Relaxed structures from a DFT study of randomly placed P atoms on Si sites in MoSi2 (I4/mmm); 3.2 per 100 lattice sites, or 5% of the Si sites

They can include metastable forms, forms that only their symmetry keeps from distorting, and reference structures, such as a clean host or a free molecule. Many lattices were held, and may come from another functional. Learned potentials proposed many of the starting structures, and made any amorphous part.

A periodic cell (63 Mo, 6 P and 120 Si atoms), relaxed in PBEsol with the lattice free:
189
Lattice="-11.1728 4.7843 3.9064 6.383 9.5686 7.808 1.598 7.9735 -11.7135" pbc="T T T"
Si 1.597 7.972 -9.098
Si -4.786 11.159 -9.092
Si -1.595 11.158 -9.092
Si 1.594 11.16 -9.096
Mo 0.002 6.374 -7.811
Mo -3.192 9.571 -7.784
Mo -0.002 9.57 -7.807
Mo 3.191 9.573 -7.809
Mo -3.189 12.761 -7.799
Si -1.581 7.958 -6.526
Si 1.597 7.97 -6.521
Si -7.981 11.166 -6.521
Si -4.802 11.178 -6.524
Si -1.58 11.177 -6.523
Si 1.599 11.164 -6.522
Si -3.193 6.364 -5.195
Si 0.001 6.379 -5.192
Si -6.396 9.569 -5.197
P -3.19 9.568 -5.166
Si 0.015 9.568 -5.196
Si 3.191 9.566 -5.192
Si 3.179 12.743 -5.186
Si -6.386 12.756 -5.189
Si -3.189 12.768 -5.191
Si 0 12.755 -5.187
Si -6.398 15.933 -5.184
Si -3.179 15.931 -5.185
Si 0.003 15.945 -5.188
Si 3.178 15.957 -5.184
Si 6.402 15.959 -5.185
Mo -1.6 4.78 -3.9
Mo 1.595 4.781 -3.903
Mo -4.768 7.987 -3.918
Mo -1.615 7.992 -3.92
Mo 1.594 7.972 -3.901
Mo -4.768 11.144 -3.921
Mo -1.613 11.142 -3.92
Mo -7.977 11.164 -3.905
Mo 1.595 11.162 -3.901
Mo 4.788 11.166 -3.907
Mo -4.789 14.359 -3.906
Mo -1.592 14.352 -3.904
Mo 1.602 14.353 -3.906
Mo 4.79 14.353 -3.934
Mo 4.788 17.543 -3.899
Si 0.002 3.189 -2.616
Si -3.176 6.394 -2.623
Si 0.003 6.38 -2.618
Si -9.575 9.57 -2.617
Si -6.385 9.571 -2.621
Si -3.19 9.571 -2.573
Si -0.001 9.568 -2.617
Si 3.191 9.569 -2.61
Si -6.386 12.758 -2.614
Si -3.191 12.757 -2.619
Si 0.003 12.757 -2.613
Si 3.196 12.761 -2.617
Si -6.384 15.936 -2.611
Si -3.194 15.948 -2.617
Si 0.001 15.947 -2.612
Si 3.196 15.943 -2.614
Si 6.382 15.944 -2.617
P -4.785 4.785 -1.259
Si -1.584 4.783 -1.291
Si 1.596 4.784 -1.29
Si -7.979 7.976 -1.288
Si -4.789 7.984 -1.291
Si -1.593 7.971 -1.285
Si 1.599 7.977 -1.289
Si -7.981 11.164 -1.29
Si -4.791 11.166 -1.29
Si -1.592 11.166 -1.288
Si 1.6 11.162 -1.287
Si 4.786 11.162 -1.289
Si -4.787 14.351 -1.288
Si -1.597 14.352 -1.29
Si 1.596 14.352 -1.288
Si 4.789 14.352 -1.297
Si -4.775 17.528 -1.288
Si -1.594 17.539 -1.286
Si 1.6 17.543 -1.286
Si 4.786 17.543 -1.283
Si -1.594 20.734 -1.294
Mo 0 0.004 -0.005
Mo -3.214 3.208 -0.016
Mo -0.001 3.189 0
Mo -6.362 6.361 -0.014
Mo -3.211 6.359 -0.016
Mo 0 6.379 0.001
Mo -6.383 9.565 -0.007
Mo -3.19 9.564 0.012
Mo 0.005 9.567 0.006
Mo 3.195 9.566 0.026
Mo -6.385 12.758 0.004
Mo -3.193 12.756 -0.007
Mo -0.001 12.758 0.004
Mo 3.193 12.754 0.004
Mo -3.193 15.946 0.001
Mo -0.002 15.945 0.002
Mo 3.192 15.947 0.004
Mo -3.194 19.138 -0.009
Mo 0.002 19.14 -0.001
Si -1.595 1.594 1.292
Si -7.981 4.784 1.288
Si -4.788 4.785 1.334
Si -1.599 4.784 1.288
Si 1.579 4.779 1.289
Si -7.982 7.973 1.287
Si -4.784 7.971 1.287
Si -1.598 7.973 1.289
Si 1.579 7.963 1.279
Si -7.984 11.166 1.284
Si -4.789 11.164 1.285
Si -1.595 11.163 1.287
Si 1.582 11.178 1.283
Si 4.802 11.179 1.279
Si -4.792 14.356 1.287
Si -1.594 14.354 1.286
Si 1.593 14.353 1.293
Si 4.791 14.353 1.285
Si -4.791 17.546 1.286
Si -1.598 17.541 1.287
Si 1.581 17.528 1.282
Si -9.578 6.38 2.617
Si -6.387 6.382 2.619
Si -3.189 6.381 2.618
Si 0 6.38 2.62
Si 3.175 6.378 2.576
Si -6.384 9.567 2.569
Si -3.194 9.567 2.619
Si -0.014 9.569 2.613
P 3.19 9.57 2.642
Si -6.387 12.761 2.619
Si -3.192 12.758 2.57
Si 0.002 12.761 2.621
Si 3.188 12.773 2.614
Si 6.383 12.76 2.616
Si -3.193 15.948 2.615
Si 0.002 15.946 2.619
Si -3.192 19.138 2.613
Mo -7.983 4.791 3.901
Mo -1.59 4.789 3.902
Mo 1.62 4.811 3.919
Mo -7.96 7.997 3.923
Mo -4.807 7.997 3.92
Mo -1.594 7.978 3.904
Mo 1.633 7.978 3.904
Mo 4.754 7.97 3.898
Mo -7.958 11.147 3.916
Mo 1.61 11.145 3.893
Mo 4.766 11.137 3.886
Mo -4.787 11.161 3.94
Mo -1.618 11.181 3.922
Mo -4.77 14.327 3.925
Mo -1.614 14.33 3.925
Mo 1.591 14.351 3.932
Mo -4.788 17.538 3.902
Mo -1.594 17.538 3.902
Si -9.577 6.379 5.193
Si -6.388 6.368 5.197
Si -3.191 6.38 5.194
Si -0.013 6.379 5.198
P 3.194 6.375 5.165
P -6.383 9.567 5.162
Si -3.18 9.555 5.2
Si -0.003 9.568 5.19
Si 3.192 9.579 5.24
Si -0.002 12.744 5.191
Si 3.205 12.745 5.187
Si -6.382 12.759 5.193
P -3.194 12.756 5.164
Si -3.193 15.964 5.193
Si -0.014 15.962 5.184
Si -4.791 11.161 6.536
Si -1.581 11.151 6.532
Si 1.593 11.153 6.523
Si 4.791 11.167 6.525
Si -4.787 14.368 6.524
Si -1.593 14.368 6.524
Mo -6.405 9.591 7.803
Mo -3.2 9.573 7.804
Mo -0.002 9.574 7.811
Mo -3.194 12.759 7.785
Mo 0.014 12.778 7.792
Mo -3.193 15.944 7.808
Si -4.777 11.164 9.1
Si -1.6 11.167 9.099
Si 1.594 11.164 9.107
Si -4.786 14.351 9.094

A periodic cell (63 Mo, 6 P and 120 Si atoms), relaxed in PBEsol with the lattice free:
189
Lattice="-11.1689 4.7858 3.9041 6.3819 9.5702 7.8088 -1.5962 7.9761 -11.7138" pbc="T T T"
Si -1.597 7.973 -9.099
Si -7.964 11.164 -9.095
Si -4.785 11.164 -9.094
Si -1.597 11.163 -9.097
Mo -6.403 9.551 -7.826
Mo -3.194 9.572 -7.809
Mo -0.001 9.567 -7.811
Si -4.786 7.974 -6.522
Si -1.6 7.976 -6.523
Si -11.169 11.168 -6.527
Si -7.983 11.166 -6.524
Si -4.787 11.163 -6.521
Si -1.594 11.163 -6.522
Si -7.983 14.337 -6.52
Si -3.19 6.381 -5.191
Si -0.002 6.381 -5.238
Si -9.577 9.572 -5.194
Si -6.38 9.573 -5.193
Si -3.191 9.57 -5.194
Si 0 9.568 -5.192
Si -3.191 12.747 -5.197
Si -9.576 12.757 -5.202
Si -6.382 12.756 -5.191
Si 0.001 12.758 -5.192
Si -9.589 15.935 -5.189
Si -6.384 15.933 -5.19
P -3.186 15.949 -5.163
Si 3.188 15.949 -5.193
Si 0.011 15.951 -5.195
Mo -1.577 4.805 -3.886
Mo -7.978 7.972 -3.895
Mo -4.785 7.976 -3.906
Mo -1.576 7.957 -3.886
Mo -11.17 11.164 -3.917
Mo -7.98 11.167 -3.908
Mo -4.788 11.169 -3.907
Mo -1.595 11.167 -3.907
Mo 1.598 11.162 -3.908
Mo -7.977 14.357 -3.91
Mo -4.768 14.377 -3.923
Mo -1.614 14.38 -3.92
Mo 1.595 14.351 -3.908
Mo -1.616 17.53 -3.898
Mo 1.588 17.547 -3.903
Si -0.002 3.18 -2.614
Si -6.379 6.386 -2.618
Si -3.203 6.383 -2.613
P -0.001 6.382 -2.644
Si -9.572 9.571 -2.617
Si -6.383 9.573 -2.618
Si -3.191 9.572 -2.619
Si 0 9.583 -2.614
Si -9.573 12.762 -2.619
Si -6.385 12.758 -2.617
Si -3.191 12.758 -2.621
Si 0.003 12.758 -2.617
Si 3.19 12.758 -2.617
Si -3.205 15.935 -2.577
Si 0.016 15.934 -2.623
Si 3.191 15.948 -2.617
Si -9.573 15.95 -2.619
Si -6.389 15.95 -2.62
Si -4.785 4.788 -1.285
Si -1.609 4.775 -1.281
Si -11.172 7.981 -1.286
Si -7.977 7.978 -1.285
Si -4.786 7.98 -1.289
Si -1.609 7.992 -1.282
Si 1.608 7.991 -1.282
Si -7.979 11.166 -1.289
Si -4.787 11.166 -1.292
Si -1.597 11.165 -1.29
Si 1.597 11.167 -1.288
Si -1.592 14.341 -1.293
Si -7.979 14.355 -1.29
Si -4.791 14.352 -1.288
Si 1.597 14.354 -1.286
Si -7.979 17.543 -1.298
Si -4.804 17.545 -1.29
P -1.594 17.544 -1.258
Si 1.608 17.544 -1.291
Si -4.801 20.723 -1.29
Mo -3.196 3.191 0.001
Mo 0.001 3.196 -0.002
Mo -9.553 6.359 0.016
Mo -6.4 6.361 0.021
Mo -3.189 6.385 0.002
Mo 0.002 6.384 -0.021
Mo -9.593 9.586 0.02
Mo -6.384 9.568 -0.005
Mo -3.193 9.573 0.007
Mo 0 9.568 0.002
Mo 3.195 9.568 0.001
Mo -9.593 12.738 0.017
Mo -6.385 12.762 0.001
Mo -3.194 12.765 -0.007
Mo -0.001 12.763 0.001
Mo 3.192 12.76 0.001
Mo -6.38 15.95 -0.004
Mo -3.174 15.972 -0.009
Mo -0.021 15.97 -0.019
Mo 3.187 15.95 0.001
Mo -6.381 19.139 -0.007
Mo -3.173 19.126 -0.025
Si -1.594 1.596 1.289
P -7.979 4.787 1.26
Si -4.771 4.788 1.293
Si -1.594 4.791 1.289
Si 1.579 4.789 1.291
Si -7.981 7.988 1.288
Si -4.782 7.977 1.285
Si -1.593 7.976 1.295
Si 1.591 7.975 1.286
Si -7.969 11.171 1.29
Si -4.788 11.168 1.285
Si -1.593 11.165 1.287
Si 1.596 11.168 1.29
Si -7.979 14.358 1.285
Si -4.791 14.359 1.288
Si -1.593 14.359 1.283
Si 1.596 14.356 1.288
Si 4.783 14.354 1.286
Si -4.789 17.547 1.288
Si -1.596 17.546 1.334
Si -9.587 6.394 2.624
Si -6.367 6.396 2.624
Si -3.185 6.386 2.62
Si -0.003 6.385 2.613
Si 3.174 6.394 2.623
Si -9.561 9.56 2.625
Si -6.38 9.572 2.573
Si -3.187 9.57 2.62
Si -0.002 9.57 2.619
Si 3.186 9.575 2.618
Si -6.382 12.765 2.618
Si -3.191 12.762 2.569
Si 0 12.762 2.615
Si 3.19 12.763 2.616
Si -3.195 15.948 2.619
Si 0.003 15.949 2.616
Si -6.384 15.953 2.615
Si -6.384 19.14 2.612
Mo -7.98 4.784 3.875
Mo -4.79 4.786 3.9
Mo -1.596 4.793 3.906
Mo 1.601 4.784 3.899
Mo -7.955 7.991 3.918
Mo -4.802 8.001 3.924
Mo -1.597 7.981 3.931
Mo 1.589 7.979 3.909
Mo -7.958 11.146 3.919
Mo -4.788 11.167 3.937
Mo -1.62 11.183 3.928
Mo 1.59 11.168 3.909
Mo 4.786 11.17 3.906
Mo -4.766 14.332 3.923
Mo -1.614 14.335 3.913
Mo 1.594 14.357 3.907
Mo -4.787 17.541 3.905
Si -9.572 6.377 5.189
Si -3.204 6.365 5.186
Si 0.015 6.365 5.187
Si 3.194 6.375 5.191
P -6.383 9.573 5.165
Si -3.192 9.574 5.194
Si 0.012 9.585 5.194
Si 3.19 9.573 5.194
Si -6.396 12.776 5.199
P -3.194 12.763 5.161
Si 0.016 12.762 5.194
Si 3.19 12.765 5.192
Si -6.383 15.955 5.191
Si -3.195 15.967 5.196
Si -4.785 11.167 6.533
Si -1.577 11.165 6.528
Si 1.596 11.162 6.526
Si 4.783 11.167 6.523
Si -4.801 14.375 6.528
Si -1.583 14.371 6.481
Mo -6.378 9.57 7.782
Mo -3.172 9.557 7.789
Mo -6.377 12.759 7.803
Mo -3.173 12.781 7.801
Mo -0.023 12.776 7.827
Si -4.791 11.166 9.092
Si -1.613 11.168 9.092
Si 1.608 11.178 9.092
Si -4.798 14.355 9.1
Mo -4.785 14.356 11.706

A periodic cell (63 Mo, 6 P and 120 Si atoms), relaxed in PBEsol with the lattice free:
189
Lattice="-4.7843 -4.7857 11.7043 -9.5724 9.5745 -0.0003 -6.38 -9.5727 -7.8038" pbc="T T T"
Mo -12.76 -3.188 -7.772
Mo -15.95 0.003 -7.802
Si -7.978 -7.978 -6.519
Si -11.151 -4.799 -6.522
Si -14.373 -1.58 -6.521
Si -9.57 -6.38 -5.187
Si -6.381 -6.382 -5.235
P -12.76 -3.188 -5.159
Si -9.559 -3.19 -5.193
Si -15.953 0.003 -5.185
Si -12.765 0.01 -5.191
Mo -7.956 -7.956 -3.886
Mo -14.335 -4.766 -3.917
Mo -11.182 -4.763 -3.92
Mo -7.959 -4.802 -3.887
Mo -4.804 -4.805 -3.888
Mo -17.544 -1.593 -3.901
Mo -14.336 -1.612 -3.917
Mo -11.183 -1.613 -3.92
Mo -7.96 -1.576 -3.888
Mo -14.376 1.615 -3.887
Mo -11.166 1.594 -3.895
Si -9.571 -9.573 -2.618
Si -12.758 -6.378 -2.62
Si -9.582 -6.381 -2.613
P -6.38 -6.383 -2.644
Si -15.95 -3.187 -2.609
Si -12.761 -3.188 -2.569
Si -9.571 -3.189 -2.621
Si -6.38 -3.19 -2.609
Si -3.19 -3.191 -2.619
Si -15.953 -0.009 -2.612
Si -12.763 0.001 -2.615
Si -9.584 0.001 -2.611
P -6.38 0.002 -2.643
Si -12.751 3.192 -2.61
Si -9.573 3.192 -2.613
Si -11.165 -7.977 -1.289
Si -7.991 -7.992 -1.282
Si -14.36 -4.783 -1.281
Si -11.164 -4.786 -1.286
Si -7.991 -4.773 -1.281
Si -4.769 -4.774 -1.28
Si -17.548 -1.597 -1.286
Si -14.361 -1.595 -1.283
Si -11.166 -1.593 -1.286
Si -7.991 -1.607 -1.282
Si -4.768 -1.609 -1.28
Si -1.594 -1.597 -1.285
Si -14.343 1.583 -1.281
Si -11.168 1.597 -1.284
Si -7.99 1.611 -1.283
Si -4.771 1.61 -1.282
Si -11.167 4.788 -1.285
Si -7.979 4.789 -1.282
Mo -9.575 -9.574 -0.003
Mo -12.763 -6.38 -0.003
Mo -9.569 -6.38 -0.006
Mo -6.38 -6.382 -0.027
Mo -15.952 -3.194 0.024
Mo -12.766 -3.189 0.012
Mo -9.574 -3.188 0.001
Mo -6.38 -3.19 -0.006
Mo -3.186 -3.191 0.002
Mo -15.952 0 -0.002
Mo -12.758 0.002 0.003
Mo -9.568 0.002 -0.009
Mo -6.38 0.003 -0.025
Mo -3.192 0.003 -0.003
Mo -12.764 3.191 0
Mo -9.574 3.192 0.003
Mo -6.381 3.194 -0.002
Mo -9.567 6.384 0.003
Si -11.168 -11.167 1.283
Si -14.357 -7.98 1.282
Si -11.165 -7.976 1.285
Si -7.974 -7.972 1.283
Si -17.563 -4.799 1.28
Si -14.34 -4.799 1.283
Si -11.163 -4.787 1.286
Si -7.972 -4.789 1.284
Si -4.786 -4.789 1.285
Si -17.563 -1.579 1.28
Si -14.342 -1.578 1.284
Si -11.166 -1.595 1.287
Si -7.969 -1.594 1.283
Si -4.786 -1.592 1.285
Si -1.595 -1.593 1.288
Si -14.359 1.602 1.284
Si -11.169 1.6 1.293
Si -7.971 1.595 1.282
Si -4.785 1.593 1.284
Si -11.168 4.787 1.288
Si -7.991 4.774 1.284
Si -12.759 -9.57 2.61
Si -9.57 -9.571 2.613
Si -15.951 -6.391 2.613
Si -12.76 -6.382 2.613
Si -9.569 -6.381 2.611
Si -6.38 -6.381 2.606
Si -19.154 -3.188 2.608
P -15.953 -3.19 2.642
Si -12.748 -3.189 2.611
Si -9.568 -3.191 2.612
Si -6.377 -3.194 2.611
Si -3.191 -3.191 2.613
Si -15.953 0.014 2.61
Si -12.758 0.006 2.619
Si -9.574 0.005 2.569
Si -6.378 0 2.606
Si -3.191 0 2.614
Si -12.761 3.191 2.616
Si -9.574 3.189 2.62
Si -6.379 3.182 2.61
Si -9.584 6.383 2.612
Mo -14.353 -11.162 3.899
Mo -11.161 -11.165 3.892
Mo -14.358 -7.972 3.902
Mo -11.165 -7.974 3.904
Mo -7.974 -7.979 3.902
Mo -17.527 -4.769 3.886
Mo -14.376 -4.764 3.884
Mo -11.169 -4.781 3.894
Mo -7.975 -4.784 3.899
Mo -4.786 -4.788 3.899
Mo -17.525 -1.615 3.885
Mo -14.373 -1.614 3.886
Mo -11.148 -1.571 3.923
Mo -7.996 -1.573 3.916
Mo -4.788 -1.593 3.897
Mo -14.35 1.595 3.902
Mo -11.145 1.576 3.947
Mo -7.995 1.581 3.918
Mo -4.787 1.6 3.898
Mo -11.163 4.781 3.907
P -9.547 -0.02 5.145
Si -12.759 -9.569 5.184
Si -9.568 -9.569 5.184
Si -15.936 -6.365 5.181
Si -12.76 -6.382 5.184
Si -9.566 -6.384 5.185
Si -6.381 -6.38 5.186
Si -19.141 -3.189 5.182
Si -15.95 -3.187 5.231
Si -12.764 -3.188 5.181
Si -9.566 -3.203 5.188
Si -6.38 -3.192 5.184
Si -3.193 -3.19 5.187
Si -15.954 0 5.185
Si -12.786 -0.013 5.185
Si -6.364 0 5.189
Si -12.777 3.207 5.181
Si -9.555 3.217 5.185
Si -11.164 -7.976 6.518
Si -7.974 -7.977 6.515
Si -14.353 -4.787 6.521
Si -11.166 -4.788 6.471
Si -7.973 -4.788 6.517
Si -4.786 -4.787 6.518
Si -17.551 -1.591 6.518
Si -14.357 -1.592 6.521
Si -11.181 -1.618 6.521
Si -7.961 -1.609 6.522
Si -4.785 -1.598 6.515
Si -14.374 1.597 6.512
Si -7.951 1.611 6.517
Si -11.166 4.805 6.515
P -11.189 1.618 6.557
Mo -9.59 -6.361 7.818
Mo -6.381 -6.384 7.803
Mo -12.743 -3.208 7.818
Mo -9.59 -3.203 7.816
Mo -6.383 -3.192 7.801
Mo -15.951 0 7.801
Mo -12.741 0.017 7.786
Mo -9.593 0.021 7.759
Mo -6.391 0 7.798
Mo -12.743 3.168 7.788
Mo -9.591 3.171 7.788
Mo -12.761 6.378 7.806
Si -7.962 -4.786 9.093
Si -4.789 -4.785 9.091
Si -11.163 -1.579 9.09
Si -7.976 -1.592 9.085
Si -14.359 1.597 9.09
Si -11.165 1.593 9.142
Si -6.38 -3.188 10.415
Si -9.568 0.002 10.414
Si -12.763 3.192 10.424
